Relaxed structures from a DFT study of Mg on Ta's site in Ta (Im-3m)

They can include metastable forms and reference structures, such as a clean host or a free molecule. Learned potentials proposed many of the starting structures, and made any amorphous part.

A periodic cell (MgTa215), relaxed in r2SCAN:
216
Lattice="-9.9163 9.9163 9.9163 9.9163 -9.9163 9.9163 9.9163 9.9163 -9.9163" pbc="T T T"
Ta 8.227 8.227 -8.227
Ta 6.599 6.599 -6.599
Ta 9.916 6.611 -6.611
Ta 6.611 9.916 -6.611
Ta 4.958 4.958 -4.958
Ta 8.269 4.956 -4.956
Ta 11.564 4.956 -4.956
Ta 4.956 8.269 -4.956
Ta 8.266 8.266 -4.965
Ta 4.956 11.564 -4.956
Ta 3.317 3.317 -3.317
Ta 6.609 3.302 -3.302
Ta 9.916 3.304 -3.304
Ta 13.224 3.302 -3.302
Ta 3.302 6.609 -3.302
Ta 6.614 6.614 -3.308
Ta 9.916 6.611 -3.305
Ta 3.304 9.916 -3.304
Ta 6.611 9.916 -3.305
Ta 3.302 13.224 -3.302
Ta 1.689 1.689 -1.689
Ta 4.951 1.651 -1.651
Ta 8.261 1.653 -1.653
Ta 11.572 1.653 -1.653
Ta 14.881 1.651 -1.651
Ta 1.651 4.951 -1.651
Ta 8.264 4.958 -1.652
Ta 11.569 4.958 -1.652
Ta 1.653 8.261 -1.653
Ta 4.958 8.264 -1.652
Ta 8.264 8.264 -1.655
Ta 1.653 11.572 -1.653
Ta 4.958 11.569 -1.652
Ta 1.651 14.881 -1.651
Ta 4.96 4.96 -1.647
Mg 0 0 0
Ta 3.313 0 0
Ta 6.623 0 0
Ta 9.916 0 0
Ta 13.21 0 0
Ta 16.52 0 0
Ta 0 3.313 0
Ta 3.305 3.305 0
Ta 6.611 3.306 0
Ta 9.916 3.305 0
Ta 13.221 3.306 0
Ta 0 6.623 0
Ta 3.306 6.611 0
Ta 6.613 6.613 0
Ta 9.916 6.611 0
Ta 0 9.916 0
Ta 3.305 9.916 0
Ta 6.611 9.916 0
Ta 0 13.21 0
Ta 3.306 13.221 0
Ta 0 16.52 0
Ta 4.96 4.96 1.647
Ta 1.689 -1.689 1.689
Ta 4.951 -1.651 1.651
Ta 8.261 -1.653 1.653
Ta 11.572 -1.653 1.653
Ta 14.881 -1.651 1.651
Ta -1.689 1.689 1.689
Ta 1.689 1.689 1.689
Ta 4.951 1.651 1.651
Ta 8.261 1.653 1.653
Ta 11.572 1.653 1.653
Ta 14.881 1.651 1.651
Ta -1.651 4.951 1.651
Ta 1.651 4.951 1.651
Ta 8.264 4.958 1.652
Ta 11.569 4.958 1.652
Ta -1.653 8.261 1.653
Ta 1.653 8.261 1.653
Ta 4.958 8.264 1.652
Ta 8.264 8.264 1.655
Ta -1.653 11.572 1.653
Ta 1.653 11.572 1.653
Ta 4.958 11.569 1.652
Ta -1.651 14.881 1.651
Ta 1.651 14.881 1.651
Ta 3.317 -3.317 3.317
Ta 6.609 -3.302 3.302
Ta 9.916 -3.304 3.304
Ta 13.224 -3.302 3.302
Ta 0 0 3.313
Ta 3.305 0 3.305
Ta 6.611 0 3.306
Ta 9.916 0 3.305
Ta 13.221 0 3.306
Ta -3.317 3.317 3.317
Ta 0 3.305 3.305
Ta 3.317 3.317 3.317
Ta 6.609 3.302 3.302
Ta 9.916 3.304 3.304
Ta 13.224 3.302 3.302
Ta -3.302 6.609 3.302
Ta 0 6.611 3.306
Ta 3.302 6.609 3.302
Ta 6.614 6.614 3.308
Ta 9.916 6.611 3.305
Ta -3.304 9.916 3.304
Ta 0 9.916 3.305
Ta 3.304 9.916 3.304
Ta 6.611 9.916 3.305
Ta -3.302 13.224 3.302
Ta 0 13.221 3.306
Ta 3.302 13.224 3.302
Ta 4.958 -4.958 4.958
Ta 8.269 -4.956 4.956
Ta 11.564 -4.956 4.956
Ta 1.651 -1.651 4.951
Ta 8.264 -1.652 4.958
Ta 11.569 -1.652 4.958
Ta 4.96 -1.647 4.96
Ta 4.96 1.647 4.96
Ta -1.651 1.651 4.951
Ta 1.651 1.651 4.951
Ta 8.264 1.652 4.958
Ta 11.569 1.652 4.958
Ta -4.958 4.958 4.958
Ta -1.647 4.96 4.96
Ta 1.647 4.96 4.96
Ta 4.958 4.958 4.958
Ta 8.269 4.956 4.956
Ta 11.564 4.956 4.956
Ta -4.956 8.269 4.956
Ta -1.652 8.264 4.958
Ta 1.652 8.264 4.958
Ta 4.956 8.269 4.956
Ta 8.266 8.266 4.965
Ta -4.956 11.564 4.956
Ta -1.652 11.569 4.958
Ta 1.652 11.569 4.958
Ta 4.956 11.564 4.956
Ta 6.599 -6.599 6.599
Ta 9.916 -6.611 6.611
Ta 3.302 -3.302 6.609
Ta 6.614 -3.308 6.614
Ta 9.916 -3.305 6.611
Ta 0 0 6.623
Ta 3.306 0 6.611
Ta 6.613 0 6.613
Ta 9.916 0 6.611
Ta -3.302 3.302 6.609
Ta 0 3.306 6.611
Ta 3.302 3.302 6.609
Ta 6.614 3.308 6.614
Ta 9.916 3.305 6.611
Ta -6.599 6.599 6.599
Ta -3.308 6.614 6.614
Ta 0 6.613 6.613
Ta 3.308 6.614 6.614
Ta 6.599 6.599 6.599
Ta 9.916 6.611 6.611
Ta -6.611 9.916 6.611
Ta -3.305 9.916 6.611
Ta 0 9.916 6.611
Ta 3.305 9.916 6.611
Ta 6.611 9.916 6.611
Ta 8.227 -8.227 8.227
Ta -8.227 8.227 8.227
Ta 8.227 8.227 8.227
Ta 4.956 -4.956 8.269
Ta 8.266 -4.965 8.266
Ta 1.653 -1.653 8.261
Ta 4.958 -1.652 8.264
Ta 8.264 -1.655 8.264
Ta -1.653 1.653 8.261
Ta 1.653 1.653 8.261
Ta 4.958 1.652 8.264
Ta 8.264 1.655 8.264
Ta -4.956 4.956 8.269
Ta -1.652 4.958 8.264
Ta 1.652 4.958 8.264
Ta 4.956 4.956 8.269
Ta 8.266 4.965 8.266
Ta -4.965 8.266 8.266
Ta -1.655 8.264 8.264
Ta 1.655 8.264 8.264
Ta 4.965 8.266 8.266
Ta 6.611 -6.611 9.916
Ta 3.304 -3.304 9.916
Ta 6.611 -3.305 9.916
Ta 0 0 9.916
Ta 3.305 0 9.916
Ta 6.611 0 9.916
Ta -3.304 3.304 9.916
Ta 0 3.305 9.916
Ta 3.304 3.304 9.916
Ta 6.611 3.305 9.916
Ta -6.611 6.611 9.916
Ta -3.305 6.611 9.916
Ta 0 6.611 9.916
Ta 3.305 6.611 9.916
Ta 6.611 6.611 9.916
Ta 4.956 -4.956 11.564
Ta 1.653 -1.653 11.572
Ta 4.958 -1.652 11.569
Ta -1.653 1.653 11.572
Ta 1.653 1.653 11.572
Ta 4.958 1.652 11.569
Ta -4.956 4.956 11.564
Ta -1.652 4.958 11.569
Ta 1.652 4.958 11.569
Ta 4.956 4.956 11.564
Ta 3.302 -3.302 13.224
Ta 0 0 13.21
Ta 3.306 0 13.221
Ta -3.302 3.302 13.224
Ta 0 3.306 13.221
Ta 3.302 3.302 13.224
Ta 1.651 -1.651 14.881
Ta -1.651 1.651 14.881
Ta 1.651 1.651 14.881
Ta 0 0 16.52
